Relaxed structures: amorphous SiO2/HfO2 with an oxide layer of 75% Mg and 25% Hg

Each slab has the added oxide between SiO2 below and HfO2 above. Learned potentials melted, quenched and relaxed it. DFT then relaxed only its middle, for up to 12 steps.

A slab (Hf24Hg2Mg6O104Si24), relaxed in r2SCAN:
160
Lattice="10.5 0 0 0 10.5 0 0 0 29" pbc="T T F"
O 8.546 9.016 5.465
O 9.991 1.163 5.662
O 8.214 6.169 5.694
O 1.482 3.083 6.09
O 9.409 3.753 6.107
Si 7.879 7.685 6.228
Si 9.007 10.452 6.216
O 6.736 4.058 6.29
O 7.59 0.715 6.433
O 2.165 5.665 6.373
O 6.249 7.796 6.383
Si 10.462 2.546 6.451
Si 8.198 4.75 6.537
O 4.088 3.887 6.711
O 3.49 7.952 6.677
Si 2.477 4.132 6.858
O 5.176 10.099 6.899
Si 4.969 8.501 7.121
Si 5.566 3.624 7.339
Si 2.273 7.023 7.272
O 0.841 7.789 7.321
Si 6.334 0.602 7.451
O 9.816 9.944 7.541
O 5.664 2.043 7.651
O 8.616 7.689 7.666
O 10.492 2.224 8.033
Si 10.016 8.405 8.042
O 8.33 4.993 8.154
O 2.137 4.033 8.443
O 5.89 4.426 8.738
O 4.992 8.235 8.71
O 6.987 0.029 8.816
O 2.608 6.528 8.797
Si 7.31 4.896 9.418
Si 0.129 1.727 9.535
Si 2.437 5.135 9.609
O 10.313 8.221 9.604
O 1.47 0.832 9.734
O 9.341 0.815 9.745
Si 7.937 0.19 10.134
Si 4.457 8.721 10.157
O 2.849 9.051 10.19
O 7.171 6.233 10.314
O 7.485 3.621 10.453
O 3.586 4.699 10.547
O 1.067 5.238 10.525
O 5.074 10.174 10.639
O 0.03 2.851 10.694
Si 1.995 10.274 10.841
O 8.412 9.356 10.968
O 4.947 7.566 11.148
Si 9.922 8.727 11.066
O 7.288 1.144 11.244
Si 6.757 2.634 11.504
O 5.091 2.304 11.583
Si 0.61 4.08 11.556
Si 6.226 6.633 11.614
O 0.65 9.682 11.578
Si 4.626 0.691 11.83
O 2.987 0.575 11.882
Mg 4.084 4.195 12.239
O 9.729 7.538 12.152
O 5.596 5.37 12.389
O 9.967 4.845 12.466
O 1.699 3.504 12.63
O 6.91 7.423 12.815
O 7.166 3.081 12.983
Si 10.294 6.312 13.086
O 5.299 0.256 13.212
O 1.254 6.574 13.624
Mg 8.301 8.266 13.75
Mg 5.178 6.523 13.984
O 3.643 4.753 14.173
O 9.366 6.564 14.457
Si 5.67 9.874 14.54
Si 7.299 3.073 14.555
Hf 2.154 3.672 14.577
O 4.851 8.489 14.562
O 9.934 9.262 14.618
O 7.301 9.749 14.662
O 2.987 1.96 15.039
O 8.39 2.004 15.007
Mg 0.723 7.832 15.012
O 7.633 4.604 15.058
O 5.892 2.946 15.34
Mg 2.027 0.26 15.526
Hf 9.044 0.198 15.583
O 0.613 4.462 15.743
O 5.175 0.251 15.825
O 2.15 8.831 15.805
O 5.191 6.264 15.929
Hf 9.319 5.317 16.109
O 0.347 1.038 16.337
Mg 3.988 7.989 16.262
Hf 4.489 1.908 16.54
Hf 6.292 4.972 16.688
O 2.504 3.403 17.199
O 0.135 6.547 17.152
O 7.842 6.453 17.19
O 2.754 0.649 17.374
O 8.376 3.93 17.389
O 2.927 6.602 17.41
O 8.537 10.154 17.377
O 5.207 3.614 17.607
Hf 1.59 5.128 17.758
Hg 1.144 8.535 17.868
Hf 1.194 1.938 18
O 4.38 8.76 18.23
O 5.042 1.187 18.471
O 0.299 3.803 18.669
O 5.566 6.285 18.828
O 9.957 1.417 19.007
Hf 7.402 6.884 19.039
Hf 3.672 0.001 19.062
Hf 8.398 0.139 19.226
Hf 8.901 3.352 19.185
Hf 3.73 7.068 19.166
Hg 4.452 3.55 19.478
O 2.402 5.442 19.642
O 2.29 1.545 19.703
O 7.519 1.836 19.691
O 2.331 8.699 19.726
O 7.61 8.774 19.71
O 7.871 5.106 19.757
O 3.64 3.473 21.355
O 8.89 3.475 21.362
O 3.642 6.972 21.353
O 8.893 6.971 21.36
O 3.641 10.469 21.353
O 8.893 10.472 21.362
O 1.112 3.476 21.55
O 6.365 3.478 21.553
O 1.115 6.976 21.552
O 6.366 6.978 21.555
O 1.114 10.477 21.553
O 6.366 10.479 21.552
Hf 2.228 1.727 21.837
Hf 7.48 1.727 21.845
Hf 2.229 5.226 21.838
Hf 7.48 5.227 21.846
Hf 2.23 8.726 21.838
Hf 7.481 8.727 21.846
Hf 4.893 3.476 22.939
Hf 10.145 3.476 22.944
Hf 4.893 6.976 22.94
Hf 10.145 6.975 22.944
Hf 4.893 10.475 22.938
Hf 10.145 10.476 22.945
O 3.598 1.724 23.308
O 8.85 1.728 23.317
O 3.6 5.228 23.309
O 8.851 5.228 23.32
O 3.6 8.724 23.311
O 8.851 8.723 23.319
O 0.791 1.727 23.366
O 6.039 1.726 23.366
O 0.793 5.225 23.364
O 6.04 5.226 23.367
O 0.792 8.727 23.365
O 6.04 8.729 23.366

A slab (Hf24Hg2Mg6O104Si24), relaxed in r2SCAN:
160
Lattice="10.5 0 0 0 10.5 0 0 0 28" pbc="T T F"
O 1.194 2.421 5.115
O 9.444 0.815 5.475
O 3.773 2.955 5.54
O 1.853 4.984 5.498
O 1.628 7.661 5.593
O 5.391 8.342 5.749
Si 2.246 3.444 5.833
O 3.962 6.274 5.819
O 7.312 9.922 5.774
O 5.031 0.62 5.889
Si 0.433 1.247 5.937
O 1.341 10.381 5.894
O 9.752 8.802 6.063
Si 2.404 6.354 6.188
O 6.418 5.698 6.32
Si 0.856 8.887 6.331
Si 8.786 10.09 6.326
Si 4.861 2.137 6.447
Si 5.823 9.786 6.363
O 6.269 3.005 6.459
Si 5.295 6.881 6.463
Si 6.443 4.4 7.312
O 0.125 1.775 7.44
O 2.088 3.343 7.432
O 2.34 6.485 7.817
O 1.108 8.76 7.929
O 8.699 10.322 7.942
O 4.353 1.982 7.998
O 5.719 9.681 7.991
O 5.27 7.155 8.065
O 5.158 4.375 8.308
O 7.704 4.504 8.343
Si 0.986 2.712 8.42
Si 1.553 7.498 8.83
Si 5.941 8.342 8.92
O 0.121 3.906 9.068
Si 4.641 3.076 9.159
O 7.536 8.376 9.282
Si 8.366 9.801 9.474
O 1.516 1.907 9.716
O 0.616 6.488 9.707
O 2.603 8.076 9.883
Si 7.783 4.507 10.002
O 5.659 2.292 10.091
O 3.443 3.525 10.17
Si 0.152 5.015 10.221
O 5.167 8.831 10.215
O 7.51 0.424 10.258
O 8.079 2.984 10.451
O 9.626 9.49 10.515
O 6.367 5.087 10.631
O 9.098 5.271 10.615
Si 6.993 1.852 10.868
Si 2.157 2.85 10.879
Si 3.819 8.315 10.886
O 1.177 4.152 11.29
O 4.35 6.884 11.454
O 3.274 9.581 11.746
Si 5.711 6.019 11.847
O 2.481 1.774 12.077
Si 9.94 9.361 12.127
O 7.041 6.783 12.326
O 6.741 1.878 12.433
Si 2.395 0.186 12.52
O 10.371 7.825 12.542
O 0.816 10.221 12.547
O 8.672 9.732 13.073
O 5.12 5.289 13.153
O 5.856 9.365 13.212
Mg 7.055 0.383 13.464
Mg 7.311 8.162 13.545
O 10.422 5.43 13.749
O 2.992 0.011 14.041
Hg 1.678 4.508 14.03
Si 10.198 7.021 13.965
Hg 7.669 5.244 14.13
O 3.377 7.648 14.525
O 3.492 3.954 14.636
O 8.711 7.263 14.578
Hf 4.667 9.265 14.688
Mg 5.008 2.584 14.805
Hf 4.313 5.929 14.92
Mg 1.593 9.397 14.862
O 5.831 0.693 15.079
O 5.899 7.452 15.078
O 0.57 7.782 15.119
O 6.367 4.004 15.175
O 0.16 0.005 15.634
Mg 9.446 8.989 15.882
O 7.545 9.254 16.404
O 2.554 5.697 16.609
O 2.311 9.419 16.75
O 5.101 5.796 16.846
O 5.012 9.294 16.804
O 2.34 2.363 16.913
O 5.061 2.443 16.856
O 10.365 2.597 16.874
O 7.581 2.172 17.045
O 7.594 5.884 16.983
Mg 1.36 7.429 16.977
Hf 6.462 0.503 17.055
Hf 6.479 7.596 17.07
Hf 1.158 0.702 17.189
Hf 6.492 3.998 17.211
O 0.031 5.913 17.238
Hf 1.227 4.133 17.321
O 10.193 8.825 17.879
Hf 3.792 2.322 18.395
Hf 9.121 2.275 18.379
Hf 8.992 5.758 18.416
Hf 3.77 5.859 18.387
Hf 3.661 9.289 18.353
O 8.112 0.131 18.521
O 7.983 4.037 18.644
O 2.613 7.538 18.591
O 2.743 0.56 18.671
O 2.664 4.134 18.731
O 8.065 7.792 18.733
O 5.305 0.614 18.775
O 5.244 7.589 18.779
Si 8.906 9.227 18.776
O 0.066 0.826 18.883
O 5.219 4.129 18.854
O 10.455 4.07 18.929
O 4.112 2.372 20.498
O 9.362 2.373 20.496
O 4.111 5.875 20.496
O 9.361 5.875 20.495
O 4.111 9.372 20.495
O 9.361 9.375 20.494
O 1.39 2.366 20.692
O 6.64 2.367 20.693
O 1.39 5.865 20.692
O 6.64 5.865 20.694
O 1.389 9.366 20.692
O 6.639 9.366 20.691
Hf 0.276 0.616 20.981
Hf 5.526 0.615 20.98
Hf 0.277 4.116 20.98
Hf 5.527 4.117 20.981
Hf 0.277 7.616 20.978
Hf 5.527 7.616 20.98
Hf 2.862 2.365 22.082
Hf 8.113 2.366 22.082
Hf 2.862 5.865 22.081
Hf 8.113 5.866 22.08
Hf 2.863 9.364 22.08
Hf 8.113 9.366 22.081
O 1.717 0.615 22.506
O 4.158 0.618 22.452
O 6.968 0.616 22.505
O 9.408 0.621 22.454
O 1.717 4.115 22.506
O 4.157 4.12 22.453
O 6.967 4.116 22.509
O 9.408 4.121 22.45
O 1.717 7.614 22.504
O 4.158 7.62 22.453
O 6.968 7.616 22.506
O 9.408 7.621 22.451

A slab (Hf24Hg2Mg6O104Si24), relaxed in r2SCAN:
160
Lattice="10.5 0 0 0 10.5 0 0 0 28" pbc="T T F"
O 4.05 3.231 5.047
O 6.595 4.036 5.12
O 1.349 4.02 5.3
O 7.47 6.649 5.31
O 6.12 1.372 5.457
O 3.249 5.728 5.53
O 5.039 7.69 5.465
Si 5.555 2.891 5.632
O 9.084 4.483 5.718
O 6.96 9.418 5.667
Si 2.902 4.169 5.78
Si 7.578 5.099 5.884
Si 6.583 7.89 5.947
O 8.576 0.774 6.138
Si 0.034 3.964 6.284
Si 3.808 7.034 6.294
Si 7.029 0.372 6.393
O 2.605 8.134 6.404
O 0.534 10.145 6.636
O 0.008 2.388 6.672
Si 9.966 0.881 6.949
O 5.448 2.96 7.238
Si 1.488 8.949 7.29
O 2.979 3.756 7.371
O 6.995 5.216 7.419
O 0.316 5.029 7.476
O 6.71 7.757 7.571
O 4.504 6.445 7.668
O 0.514 7.755 7.846
O 6.599 0.377 8.017
Si 6.077 6.374 8.138
Si 4.164 3.02 8.195
O 2.411 9.719 8.375
O 9.461 0.794 8.478
Si 0.559 6.25 8.486
O 3.743 1.508 8.604
O 2.021 6.024 9.074
Si 7.923 0.645 9.152
O 4.248 4.169 9.423
O 9.718 6.201 9.426
Si 3.037 0.255 9.451
O 6.647 6.171 9.658
Si 3.121 5.324 9.997
O 1.798 1.053 10.115
O 7.824 1.971 10.117
O 7.828 9.823 10.069
Si 8.307 6.08 10.217
O 3.914 9.816 10.44
O 4.117 6.456 10.533
O 8.185 4.502 10.601
O 10.319 2.695 10.757
Si 8.737 2.998 11.072
Mg 5.574 4.971 11.118
O 8.254 7.443 11.065
O 2.307 4.648 11.201
Si 0.979 1.692 11.335
Si 7.773 8.947 11.433
Hf 4.505 8.201 11.597
O 0.341 0.467 12.138
O 6.298 8.984 12.123
O 4.563 3.606 12.156
O 2.035 2.4 12.344
Si 2.954 3.74 12.404
O 5.764 6.311 12.519
O 8.531 2.964 12.648
O 8.741 9.516 12.551
O 8.304 5.704 13.111
O 3.617 8.359 13.192
Si 10.058 10.119 13.246
Si 6.841 6.09 13.706
O 0.476 8.893 13.755
O 2.933 4.368 13.883
Mg 4.843 3.925 14.151
Mg 5.966 9.119 14.318
O 9.575 0.663 14.386
Hf 8.778 4.086 14.376
O 6.587 4.675 14.572
Hg 9.902 7.414 14.722
Mg 2.377 8.76 14.689
O 0.23 3.738 14.803
O 6.646 7.262 14.833
O 4.546 10.244 15.012
O 7.294 10.182 15.165
Hg 1.039 1.915 15.331
O 7.894 2.448 15.347
Mg 1.778 4.924 15.31
Si 8.323 0.849 15.436
O 4.909 2.504 15.391
O 1.694 6.899 15.519
O 8.977 5.849 15.575
O 1.654 10.495 15.616
Si 4.744 0.984 15.97
Hf 6.413 3.254 16.847
Hf 7.19 6.453 16.795
O 8.809 0.672 16.965
O 6.036 1.093 17.035
O 5.346 4.946 17.01
O 3.571 1.019 17.14
O 8.352 8.104 17.099
O 2.558 4.874 17.157
O 3.223 8.409 17.229
O 7.904 4.532 17.263
Hf 1.888 6.802 17.525
Mg 7.263 9.83 17.573
Hf 1.974 10.123 17.584
O 5.874 7.531 17.744
O 10.36 3.075 17.9
O 0.701 8.545 17.854
O 0.184 6.151 18.436
O 5.547 3.028 18.636
Hf 3.969 4.506 18.579
O 0.852 0.708 18.652
Hf 9.562 1.357 18.731
Hf 9.384 4.543 18.709
Hf 9.472 8 18.748
Hf 4.509 8.362 18.823
Hf 4.654 1.207 18.893
O 5.722 9.963 18.917
O 8.229 6.393 19.193
O 3.294 6.463 19.154
O 8.578 9.87 19.212
O 3.144 2.836 19.279
O 8.281 2.872 19.34
O 3.192 10.01 19.289
O 4.305 1.161 20.905
O 9.554 1.162 20.898
O 4.303 4.657 20.906
O 9.552 4.659 20.901
O 4.3 8.155 20.899
O 9.55 8.157 20.894
O 1.775 1.16 21.099
O 7.022 1.156 21.096
O 1.773 4.658 21.1
O 7.022 4.656 21.098
O 1.769 8.158 21.089
O 7.02 8.157 21.088
Hf 2.889 2.91 21.39
Hf 8.138 2.907 21.383
Hf 2.886 6.41 21.384
Hf 8.136 6.407 21.377
Hf 2.886 9.907 21.381
Hf 8.136 9.907 21.375
Hf 0.3 1.157 22.486
Hf 5.551 1.155 22.49
Hf 0.297 4.658 22.489
Hf 5.55 4.656 22.491
Hf 0.297 8.157 22.481
Hf 5.55 8.155 22.484
O 1.443 2.908 22.913
O 4.252 2.91 22.869
O 6.695 2.904 22.91
O 9.501 2.91 22.861
O 1.442 6.41 22.907
O 4.251 6.41 22.861
O 6.694 6.408 22.905
O 9.499 6.413 22.857
O 1.444 9.905 22.906
O 4.253 9.906 22.856
O 6.696 9.903 22.906
O 9.502 9.909 22.851

A slab (Hf24Hg2Mg6O104Si24), relaxed in r2SCAN:
160
Lattice="10.5 0 0 0 10.5 0 0 0 28" pbc="T T F"
O 5.556 5.339 5.147
O 2.915 6.08 5.174
O 3.831 10.454 5.187
O 4.749 7.971 5.268
O 6.627 9.704 5.291
O 1.243 9.675 5.422
O 7.293 3.114 5.7
Si 4.431 6.442 5.653
O 9.223 9.119 5.69
Si 5.069 9.499 5.727
O 1.045 4.351 5.808
O 0.517 7.113 5.806
Si 2.395 0.167 5.985
O 1.891 1.73 6.04
O 9.864 2.401 6.111
Si 6.113 4.17 6.146
Si 1.555 5.878 6.064
Si 0.204 8.68 6.198
Si 7.862 9.688 6.367
Si 0.844 2.901 6.544
O 4.822 3.277 6.618
Si 8.362 2.306 6.677
O 8.015 0.734 6.856
O 4.457 6.346 7.267
O 5.171 9.845 7.326
O 6.718 4.893 7.485
O 2.683 10.059 7.472
O 1.917 5.953 7.645
O 7.599 8.615 7.582
O 0.293 8.938 7.805
O 8.348 3.036 8.148
Si 4.509 2.993 8.198
O 0.941 3.118 8.158
Si 3.371 5.82 8.33
Si 4.021 10.445 8.307
O 3.85 1.557 8.397
Si 7.117 3.914 8.728
O 3.652 4.265 8.747
O 5.862 2.994 9.063
Si 7.551 8.636 9.202
Si 0.007 8.825 9.372
O 7.102 10.134 9.637
O 9.036 8.302 9.709
O 4.167 9.762 9.749
Si 0.948 3.336 9.781
O 3.186 6.521 9.763
O 0.07 10.389 9.819
O 6.732 7.395 9.89
O 7.499 4.769 10.068
O 0.961 7.749 10.082
O 1.036 4.929 10.18
O 10.111 2.531 10.338
O 2.124 2.481 10.543
Si 1.742 6.395 10.544
Si 10.02 0.989 10.871
Si 7.13 6.188 10.921
Si 6.98 0.454 11.063
O 6.377 1.895 11.215
Si 4.312 9.781 11.385
O 8.579 0.633 11.489
Mg 6.231 3.697 11.694
O 5.831 5.653 11.726
O 3.335 0.487 11.848
O 5.876 9.977 11.829
Si 2.158 1.586 11.917
O 8.316 6.489 11.988
O 3.85 8.382 12.043
O 0.655 0.817 12.066
O 1.966 6.534 12.124
O 8.978 8.891 13.039
Si 2.726 7.646 13.078
O 2.283 2.463 13.214
Mg 5.317 6.742 13.28
Si 8.45 7.431 13.391
Mg 0.062 9.814 13.436
O 6.687 3.592 13.584
O 1.716 8.76 13.643
O 6.902 7.559 13.937
Hg 8.622 3.605 14.191
O 3.655 6.934 14.152
Hg 6.093 1.756 14.258
O 9.33 6.798 14.614
O 5.682 10.494 15.021
O 0.336 0.314 15.085
Hf 1.702 2.208 15.123
O 10.383 3.4 15.059
Mg 6.969 9.053 15.192
Mg 1.962 9.519 15.445
O 2.989 0.746 15.716
O 3.04 3.497 15.795
O 8.541 9.03 16.435
Hf 9.603 6.982 16.623
O 8.575 1.831 16.74
O 8.405 5.19 16.671
O 0.608 8.691 16.791
O 5.886 8.738 16.814
O 3.306 8.805 16.755
O 5.543 1.957 16.908
O 0.455 5.421 16.873
O 5.495 5.392 16.866
Hf 4.572 10.44 16.884
Hf 9.819 0.115 16.992
O 0.695 1.981 16.995
Hf 4.516 3.681 17.115
Hf 9.708 3.622 17.16
Mg 4.612 7.221 17.216
O 8.312 7.12 18.227
Hf 7.133 1.818 18.333
Hf 7.044 5.378 18.3
O 3.002 6.832 18.263
Hf 1.923 8.673 18.343
O 3.104 0.219 18.415
O 2.983 3.614 18.428
Hf 1.687 5.383 18.448
Hf 7.187 8.837 18.369
O 8.31 0.076 18.513
Hf 1.946 1.795 18.519
O 8.207 3.575 18.575
O 0.53 0.057 18.741
O 5.77 0.064 18.721
O 5.734 3.638 18.848
O 0.422 3.637 18.869
O 0.543 7.116 18.883
O 5.844 7.115 18.877
O 1.65 1.844 20.49
O 6.901 1.844 20.488
O 1.652 5.344 20.492
O 6.902 5.346 20.49
O 1.655 8.839 20.495
O 6.902 8.842 20.491
O 9.623 1.843 20.682
O 4.374 1.852 20.684
O 9.624 5.347 20.686
O 4.372 5.355 20.686
O 4.374 8.85 20.686
O 9.626 8.844 20.685
Hf 0.24 0.095 20.973
Hf 5.489 0.1 20.972
Hf 0.239 3.595 20.973
Hf 5.489 3.603 20.972
Hf 0.243 7.096 20.978
Hf 5.491 7.101 20.974
Hf 8.151 1.843 22.073
Hf 2.903 1.85 22.074
Hf 8.154 5.345 22.075
Hf 2.903 5.351 22.078
Hf 2.906 8.848 22.079
Hf 8.155 8.844 22.075
O 1.608 0.1 22.448
O 6.856 0.098 22.447
O 1.607 3.601 22.448
O 6.857 3.599 22.446
O 6.862 7.096 22.448
O 4.05 0.102 22.497
O 9.299 0.094 22.497
O 4.05 3.602 22.498
O 9.299 3.593 22.496
O 1.612 7.095 22.453
O 4.055 7.103 22.505
O 9.304 7.096 22.503

A slab (Hf24Hg2Mg6O104Si24), relaxed in r2SCAN:
160
Lattice="10.5 0 0 0 10.5 0 0 0 28" pbc="T T F"
O 3.676 7.601 5.068
O 3.082 10.198 5.202
O 5.307 5.463 5.283
O 2.122 2.226 5.365
O 2.661 4.949 5.359
O 0.123 4.007 5.56
O 5.762 9.239 5.575
Si 3.829 6.07 5.665
Si 4.127 9.036 5.747
O 0.396 0.261 5.793
O 7.866 4.524 5.817
O 7.292 7.121 5.808
Si 1.979 0.696 5.941
O 8.884 2.026 5.918
Si 1.704 3.715 5.921
O 8.358 9.813 5.872
Si 9.169 3.607 6.242
Si 6.698 5.622 6.164
Si 7.172 8.71 6.241
Si 9.377 0.523 6.37
O 3.804 6.419 7.248
O 4.008 9.13 7.364
O 2.336 0.606 7.535
O 1.901 3.538 7.524
O 6.119 5.39 7.716
O 9.402 3.874 7.827
O 7.287 8.563 7.875
O 9.405 0.626 7.997
O 8.967 6.445 8.111
Si 4.685 5.792 8.439
Si 3.455 10.267 8.359
Si 9.754 5.168 8.732
O 0.86 5.498 8.784
Si 8.414 7.812 8.786
O 4.608 0.813 8.882
Si 1.994 4.329 8.873
O 9.698 8.777 8.952
O 3.549 4.76 9.104
Si 9.654 10.329 9.395
O 2.904 9.499 9.639
O 4.975 6.78 9.725
O 1.427 3.161 9.856
O 6.204 2.368 10.063
Si 4.857 1.517 10.277
O 9.364 5.172 10.318
O 8.028 7.399 10.328
O 0.437 0.109 10.374
O 8.385 0.075 10.407
Mg 3.529 7.946 10.433
O 3.715 2.514 10.842
Si 2.203 2.843 11.213
Si 9.261 6.55 11.204
O 6.661 4.641 11.308
Mg 6.37 6.456 11.303
O 5.018 0.389 11.439
Si 6.812 3.11 11.375
O 8.296 2.442 11.601
O 0.134 7.211 11.626
Si 8.399 0.846 11.831
Si 0.755 0.259 11.975
O 1.972 4.234 12.008
O 1.613 1.647 12.135
O 3.321 7.786 12.384
O 8.307 6.409 12.514
O 9.774 0.562 12.647
O 5.979 2.429 12.65
O 7.28 0.28 12.884
Si 5.651 0.678 12.912
O 1.443 9.781 13.038
Mg 1.331 7.757 13.104
O 5.701 6.843 13.183
Si 1.239 4.408 13.426
Si 4.559 7.959 13.388
O 5.162 9.498 13.452
O 10.161 4.538 13.608
O 1.899 5.765 14.093
Hf 8.934 5.987 14.272
O 4.95 1.137 14.358
O 1.911 3.234 14.379
Mg 6.02 3.152 14.465
Mg 1.975 1.152 14.677
O 7.401 4.788 14.743
O 10.334 7.585 14.661
O 4.687 4.602 14.804
Hg 8.825 0.9 15.042
O 4.32 7.865 15.032
Hf 5.939 6.174 15.334
O 7.655 7.309 15.35
Hf 2.887 4.688 15.48
Hf 4.698 9.941 15.503
O 0.321 1.457 15.651
O 7.153 2.098 15.703
O 3.108 0.272 16.206
Si 10.497 8.112 16.189
O 1.527 8.33 16.587
O 9.508 9.404 16.645
O 6.33 9.775 16.649
O 9.565 4.255 16.95
O 2.806 5.994 16.948
O 2.267 3.443 17.019
O 6.145 4.555 16.971
Hf 7.786 3.341 17.145
O 9.667 7.005 17.111
O 5.87 7.092 17.203
Hf 0.417 2.591 17.284
Hf 7.702 7.977 17.317
O 8.967 1.673 17.821
Hf 2.459 7.711 18.277
O 0.89 1.154 18.513
Hf 2.592 4.775 18.622
Hf 9.711 5.552 18.639
Hf 9.74 10.401 18.552
Hg 5.894 10.484 18.576
Mg 2.447 0.1 18.678
Hf 5.83 5.566 18.669
O 7.812 6.467 18.713
O 1.066 6.374 18.877
O 3.814 9.192 18.862
O 0.653 3.903 19.044
O 3.978 6.429 19
O 0.876 9.133 19.04
O 8.025 9.244 18.953
O 4.364 3.9 19.073
O 7.7 3.902 19.058
O 2.518 5.132 20.701
O 6.021 5.135 20.703
O 9.51 5.133 20.704
O 2.517 10.38 20.696
O 6.017 10.383 20.691
O 9.508 10.383 20.693
O 2.521 2.603 20.89
O 6.018 2.606 20.895
O 9.516 2.607 20.892
O 2.52 7.853 20.892
O 6.022 7.853 20.895
O 9.519 7.853 20.892
Hf 0.769 3.72 21.181
Hf 4.27 3.72 21.183
Hf 7.767 3.723 21.186
Hf 0.768 8.968 21.178
Hf 4.272 8.967 21.176
Hf 7.769 8.969 21.176
Hf 2.519 1.131 22.279
Hf 6.017 1.129 22.279
Hf 9.515 1.132 22.279
Hf 2.52 6.383 22.284
Hf 6.021 6.382 22.289
Hf 9.518 6.383 22.288
O 0.761 10.336 22.649
O 4.271 10.333 22.649
O 0.77 2.276 22.702
O 4.266 2.275 22.709
O 7.767 2.278 22.709
O 0.77 5.086 22.656
O 4.269 5.085 22.658
O 7.766 5.086 22.666
O 0.769 7.529 22.707
O 4.27 7.528 22.707
O 7.772 7.531 22.711
O 7.764 10.336 22.65

A slab (Hf24Hg2Mg6O104Si24), relaxed in r2SCAN:
160
Lattice="10.5 0 0 0 10.5 0 0 0 28" pbc="T T F"
O 2.317 4.683 5.032
O 4.77 3.497 5.226
O 10.159 4.002 5.195
O 4.715 6.122 5.303
O 7.372 3.883 5.585
Si 3.841 4.795 5.625
O 1.594 2.268 5.806
Si 1.159 3.825 5.821
O 6.919 7.622 5.837
O 6.469 1.469 6.058
Si 6.066 3.047 6.109
Si 8.874 3.632 6.146
O 2.811 0.039 6.179
O 8.157 9.908 6.179
Si 5.41 7.195 6.313
O 8.982 2.022 6.44
O 4.389 8.449 6.381
O 9.612 7.793 6.593
Si 7.846 0.887 6.736
Si 8.081 8.376 6.721
Si 2.26 1.358 6.955
Si 3.17 9.232 7.072
O 3.602 4.779 7.224
O 1.856 8.238 7.239
O 1.033 4.197 7.408
O 8.996 4.578 7.469
O 5.712 3.369 7.681
Si 0.318 7.854 7.714
O 3.384 2.216 7.767
O 5.585 6.609 7.828
O 1.217 0.791 8.058
Si 4.162 3.597 8.166
O 7.768 0.681 8.321
Si 10.361 4.846 8.322
O 7.567 8.204 8.28
O 3.718 9.927 8.448
O 0.245 6.421 8.488
O 10.392 9.069 8.69
Si 6.595 7.12 8.994
Si 0.837 10.289 9.269
Si 7.368 1.389 9.746
O 4.021 4.057 9.652
O 10.274 4.058 9.705
O 7.959 2.904 9.826
O 7.671 6.162 9.764
O 10.494 0.756 10.211
O 5.584 7.573 10.233
O 5.797 1.517 10.25
O 1.8 9.403 10.312
Hg 4.104 9.931 10.504
Si 9.133 3.542 10.72
O 8.062 0.528 10.919
Si 3.456 4.214 11.159
Hg 0.272 8.309 11.314
O 1.919 4.243 11.419
Si 8.076 6.173 11.361
Si 9.57 0.785 11.533
O 4.135 5.639 11.59
Si 5.271 6.739 11.64
O 8.845 4.808 11.662
Si 5.451 2.015 11.826
O 9.675 2.443 11.82
O 4.088 2.879 11.874
O 8.901 7.476 11.889
O 6.66 6.077 12.132
O 5.051 0.531 12.537
Mg 1.011 3.091 12.595
O 9.743 10.112 12.577
O 6.594 2.689 12.659
O 4.88 7.872 12.719
O 1.244 1.239 12.958
Mg 8.413 8.936 13.334
O 7.316 10.463 13.909
Si 5.762 0.26 14.044
O 7.019 7.74 14.3
Si 5.399 7.883 14.289
Si 1.285 0.687 14.441
O 1.176 3.855 14.41
Mg 6.435 3.166 14.543
O 4.941 9.447 14.655
O 1.613 9.598 14.729
O 9.336 5.428 14.771
O 4.648 4.101 14.981
O 9.49 8.561 15.008
O 2.689 1.405 15.107
O 5.505 1.437 15.134
O 8.331 2.772 15.132
O 4.694 6.84 15.238
Mg 8.493 0.82 15.267
O 10.481 1.058 15.413
Hf 2.78 3.381 15.428
Hf 8.475 6.929 15.581
Hf 9.912 3.774 15.678
Mg 3.324 10.028 15.772
Hf 0.453 8.873 16.43
Hf 5.121 5.405 16.622
O 6.938 6.451 16.838
O 1.688 7.414 16.841
O 7.346 0.38 16.872
O 1.194 3.081 16.947
O 6.285 3.491 17.119
O 3.327 4.456 17.116
O 1.829 10.363 17.128
Hf 5.643 1.456 17.284
O 9.137 4.455 17.396
O 9.351 7.368 17.376
O 4.495 10.251 17.415
Mg 0.371 1.263 17.53
O 9.892 9.942 17.797
O 4.435 6.595 18.082
O 3.92 2.067 18.289
O 9.219 1.91 18.45
Hf 7.884 3.464 18.524
Hf 2.596 6.935 18.534
Hf 8.257 0.105 18.628
Hf 2.404 3.425 18.596
Hf 7.848 6.984 18.606
Hf 2.975 0.106 18.691
O 6.722 1.646 19.089
O 7.187 8.771 19.094
O 1.561 1.619 19.173
O 1.677 5.243 19.173
O 7.057 5.222 19.219
O 2.082 8.776 19.201
O 2.901 3.483 20.796
O 8.152 3.48 20.8
O 2.897 6.99 20.794
O 8.149 6.979 20.799
O 2.903 10.481 20.792
O 8.155 10.474 20.8
O 0.376 3.483 20.988
O 5.629 3.481 20.994
O 0.373 6.983 20.988
O 5.624 6.981 20.991
O 0.378 10.482 20.987
O 5.629 10.481 20.993
Hf 1.494 1.732 21.277
Hf 6.744 1.73 21.286
Hf 1.49 5.235 21.279
Hf 6.741 5.233 21.284
Hf 1.493 8.733 21.276
Hf 6.742 8.731 21.284
Hf 4.157 3.48 22.381
Hf 9.409 3.48 22.381
Hf 4.154 6.982 22.379
Hf 9.407 6.981 22.38
Hf 4.157 10.48 22.378
Hf 9.412 10.478 22.38
O 2.865 1.734 22.749
O 2.861 5.237 22.75
O 0.058 1.73 22.801
O 5.305 1.73 22.806
O 8.118 1.733 22.755
O 0.055 5.232 22.803
O 5.302 5.232 22.807
O 8.115 5.233 22.754
O 0.057 8.731 22.803
O 2.864 8.737 22.75
O 5.305 8.729 22.806
O 8.115 8.73 22.757
